Relaxed structures: Cmce LaOS(201) on I-42m Cu2CdGeTe4(001)

2 cells of LaOS(201) on 3 of Cu2CdGeTe4(001), with [010] along [100]; the film is strained by +4.1% and +3.8% in the plane and −4.2% along its normal. The learned potential PET-MAD placed the film on the substrate, for up to three pairs of terminations. DFT then relaxed up to 6 Å on each side of the interface, with the rest of the substrate held and the rest of the film rigid, and the same atoms of each slab alone.

The interface (12 Cd, 24 Cu, 12 Ge, 36 La, 36 O, 36 S and 48 Te atoms), relaxed in r2SCAN+rVV10:
204
Lattice="6.1527 0 0 0 18.458 0 0 0 56" pbc="T T F"
Cu 3.08 0.031 6.871
Te 4.927 1.585 6.911
Te 1.264 4.595 6.913
Cu 3.08 6.184 6.871
Te 4.927 7.737 6.911
Te 1.264 10.747 6.913
Cu 3.08 12.336 6.871
Te 4.927 13.89 6.911
Te 1.264 16.9 6.913
Cd 3.074 3.067 8.486
Cd 3.074 9.22 8.486
Cd 3.074 15.372 8.486
Ge 6.15 6.15 8.602
Ge 6.15 12.302 8.602
Ge 6.15 18.455 8.602
Te 1.471 1.457 10.212
Te 4.674 4.692 10.21
Te 1.471 7.609 10.212
Te 4.674 10.845 10.21
Te 1.471 13.762 10.212
Te 4.674 16.998 10.21
Cu 3.076 0 11.544
Cu 0 3.076 11.544
Cu 3.076 6.153 11.544
Cu 0 9.229 11.544
Cu 3.076 12.305 11.544
Cu 0 15.382 11.544
Te 4.527 1.626 12.885
Te 1.626 4.527 12.885
Te 4.527 7.779 12.885
Te 1.626 10.679 12.885
Te 4.527 13.931 12.885
Te 1.626 16.832 12.885
Cd 0 0 14.529
Ge 3.076 3.076 14.529
Cd 0 6.153 14.529
Ge 3.076 9.229 14.529
Cd 0 12.305 14.529
Ge 3.076 15.382 14.529
Te 1.626 1.626 16.173
Te 4.527 4.527 16.173
Te 1.626 7.779 16.173
Te 4.527 10.679 16.173
Te 1.626 13.931 16.173
Te 4.527 16.832 16.173
Cu 3.076 0 17.513
Cu 0 3.076 17.513
Cu 3.076 6.153 17.513
Cu 0 9.229 17.513
Cu 3.076 12.305 17.513
Cu 0 15.382 17.513
Te 4.702 1.45 18.854
Te 1.45 4.702 18.854
Te 4.702 7.603 18.854
Te 1.45 10.855 18.854
Te 4.702 13.756 18.854
Te 1.45 17.008 18.854
Ge 0 0 20.498
Cd 3.076 3.076 20.498
Ge 0 6.153 20.498
Cd 3.076 9.229 20.498
Ge 0 12.305 20.498
Cd 3.076 15.382 20.498
Te 1.45 1.45 22.142
Te 4.702 4.702 22.142
Te 1.45 7.603 22.142
Te 4.702 10.855 22.142
Te 1.45 13.756 22.142
Te 4.702 17.008 22.142
Cu 3.076 0 23.482
Cu 0 3.076 23.482
Cu 3.076 6.153 23.482
Cu 0 9.229 23.482
Cu 3.076 12.305 23.482
Cu 0 15.382 23.482
Te 4.519 1.627 24.797
Te 1.595 4.549 24.804
Te 4.526 7.794 24.816
Te 1.623 10.677 24.822
Te 4.57 13.903 24.812
Te 1.597 16.846 24.796
Ge 3.033 3.073 26.424
Ge 3.13 15.428 26.381
Cd 0.138 6.332 26.468
Ge 3.041 9.194 26.484
Cd 6.143 12.242 26.522
Cd 6.022 18.36 26.468
Te 4.486 4.638 27.945
Te 1.82 13.846 28.024
Te 1.646 1.494 28.063
Te 4.31 16.915 28.143
Te 1.739 7.79 28.227
Te 4.409 10.71 28.179
Cu 5.692 2.543 28.822
Cu 0.1 15.496 28.793
Cu 0.436 9.802 28.996
O 4.646 1.82 30.236
O 1.197 10.893 30.359
La 2.985 3.297 30.597
La 5.962 12.611 30.592
S 0.29 15.592 30.986
S 3.081 6.066 31.592
S 1.676 7.587 31.809
S 4.917 16.761 31.842
La 5.788 1.48 32.135
La 2.6 10.745 32.09
O 1.281 3.219 32.202
O 4.279 12.629 32.171
O 1.252 12.728 32.421
O 4.408 3.462 32.458
La 5.819 5.433 32.68
La 2.704 14.663 32.665
S 4.923 8.679 32.814
S 1.924 17.842 32.864
S 3.422 0.464 33.9
S 0.252 9.764 33.872
La 2.735 3.644 34.179
La 5.764 12.861 34.217
O 1.147 5.484 34.45
O 4.278 5.527 34.539
O 4.197 14.708 34.462
O 1.134 14.773 34.464
La 2.731 7.389 34.701
La 5.79 16.662 34.748
S 3.452 10.664 35.014
S 0.392 1.405 35.071
S 5.043 2.531 36.015
S 1.967 11.761 36.015
La 5.775 5.7 36.322
La 2.699 14.929 36.322
O 1.187 7.593 36.602
O 4.288 7.59 36.601
O 1.212 16.819 36.601
O 4.263 16.822 36.602
La 2.699 0.248 36.876
La 5.776 9.477 36.876
S 1.968 3.407 37.177
S 5.045 12.636 37.177
S 3.431 4.594 38.127
S 0.355 13.823 38.127
La 2.7 7.759 38.432
La 5.776 16.988 38.432
O 1.109 0.422 38.713
O 4.211 0.424 38.712
O 1.135 9.653 38.712
O 4.186 9.651 38.713
La 5.777 2.31 38.986
La 2.7 11.539 38.986
S 0.36 5.47 39.289
S 3.437 14.699 39.289
S 5.043 6.652 40.236
S 1.967 15.881 40.236
La 2.699 0.591 40.543
La 5.775 9.82 40.543
O 1.212 2.482 40.822
O 4.263 2.484 40.823
O 1.187 11.713 40.823
O 4.288 11.711 40.822
La 2.699 4.369 41.097
La 5.776 13.598 41.097
S 1.968 7.527 41.398
S 5.045 16.756 41.398
S 3.431 8.714 42.349
S 0.355 17.943 42.349
La 5.776 2.65 42.653
La 2.7 11.879 42.653
O 1.109 4.543 42.934
O 4.211 4.544 42.933
O 1.135 13.773 42.933
O 4.186 13.772 42.934
La 5.777 6.43 43.207
La 2.7 15.659 43.207
S 3.437 0.362 43.51
S 0.36 9.591 43.51
S 1.923 1.48 44.481
S 4.999 10.708 44.481
La 2.724 4.687 44.793
La 5.8 13.916 44.793
O 4.285 6.59 45.018
O 1.208 15.819 45.018
O 1.189 6.636 45.096
O 4.265 15.864 45.096
La 2.682 8.473 45.247
La 5.758 17.702 45.247
S 5.027 2.459 45.61
S 1.95 11.688 45.61
S 0.422 3.563 46.552
S 3.499 12.793 46.552
La 5.795 6.664 46.862
La 2.719 15.893 46.862
O 4.168 8.538 47.064
O 1.092 17.767 47.064
O 1.067 8.833 47.333
O 4.143 18.062 47.333
La 2.473 1.374 47.441
La 5.549 10.603 47.441
S 3.538 4.608 47.739
S 0.461 13.837 47.739
S 2.131 5.896 48.638
S 5.207 15.125 48.638
La 2.801 8.749 48.862
La 5.877 17.978 48.862
O 1.257 0.975 49.203
O 4.333 10.204 49.203

The strained slab of Cmce LaOS(201) alone (36 La, 36 O and 36 S atoms), relaxed in r2SCAN+rVV10:
108
Lattice="6.1527 0 0 0 18.458 0 0 0 33.6" pbc="T T F"
S 4.026 6.084 7.271
S 0.95 15.313 7.27
O 4.401 1.913 7.44
O 1.33 11.142 7.44
La 2.937 3.451 7.702
La 6.018 12.678 7.702
S 2.632 6.293 8.837
S 5.708 15.521 8.836
La 5.64 1.591 9.195
La 2.568 10.82 9.196
O 1.151 3.258 9.297
O 4.234 12.483 9.297
O 4.261 3.505 9.637
O 1.188 12.735 9.637
La 5.58 5.45 9.765
La 2.503 14.682 9.765
S 4.91 8.525 9.927
S 1.831 17.756 9.926
S 3.401 0.314 10.931
S 0.326 9.543 10.932
La 2.568 3.671 11.284
La 5.646 12.9 11.283
O 1.058 5.558 11.515
O 4.134 14.787 11.514
O 4.154 5.527 11.689
O 1.078 14.757 11.689
La 2.704 7.419 11.857
La 5.78 16.648 11.857
S 0.341 1.395 12.16
S 3.418 10.625 12.16
S 5.012 2.541 13.121
S 1.936 11.77 13.121
La 5.744 5.709 13.429
La 2.668 14.938 13.429
O 1.156 7.602 13.708
O 4.258 7.599 13.707
O 1.181 16.828 13.707
O 4.233 16.831 13.708
La 2.669 0.258 13.982
La 5.745 9.487 13.982
S 1.938 3.416 14.283
S 5.014 12.645 14.283
S 3.401 4.603 15.234
S 0.324 13.832 15.234
La 2.669 7.768 15.539
La 5.746 16.997 15.539
O 1.079 0.431 15.819
O 4.181 0.433 15.819
O 1.104 9.662 15.819
O 4.155 9.66 15.819
La 5.746 2.319 16.092
La 2.669 11.548 16.092
S 0.33 5.479 16.395
S 3.406 14.708 16.395
S 5.012 6.661 17.342
S 1.936 15.89 17.342
La 2.668 0.6 17.65
La 5.744 9.829 17.65
O 1.181 2.491 17.928
O 4.233 2.493 17.929
O 1.156 11.722 17.929
O 4.258 11.72 17.928
La 2.669 4.378 18.204
La 5.745 13.607 18.204
S 1.938 7.536 18.504
S 5.014 16.765 18.504
S 3.401 8.723 19.455
S 0.324 17.952 19.455
La 5.746 2.659 19.76
La 2.669 11.888 19.76
O 1.079 4.552 20.04
O 4.181 4.553 20.04
O 1.104 13.783 20.04
O 4.155 13.781 20.04
La 5.746 6.439 20.313
La 2.669 15.668 20.313
S 3.406 0.371 20.616
S 0.33 9.6 20.616
S 1.892 1.489 21.587
S 4.968 10.718 21.587
La 2.693 4.696 21.899
La 5.77 13.925 21.899
O 4.254 6.599 22.125
O 1.178 15.828 22.125
O 1.158 6.645 22.203
O 4.234 15.874 22.203
La 2.651 8.482 22.353
La 5.728 17.711 22.353
S 4.996 2.469 22.717
S 1.919 11.698 22.717
S 0.392 3.573 23.659
S 3.468 12.802 23.659
La 5.765 6.673 23.968
La 2.688 15.902 23.968
O 4.138 8.547 24.171
O 1.061 17.776 24.171
O 1.036 8.842 24.439
O 4.112 18.071 24.439
La 2.442 1.383 24.547
La 5.519 10.612 24.547
S 3.507 4.617 24.845
S 0.431 13.846 24.845
S 2.1 5.905 25.744
S 5.176 15.134 25.744
La 2.77 8.758 25.968
La 5.847 17.987 25.968
O 1.226 0.984 26.309
O 4.303 10.213 26.309
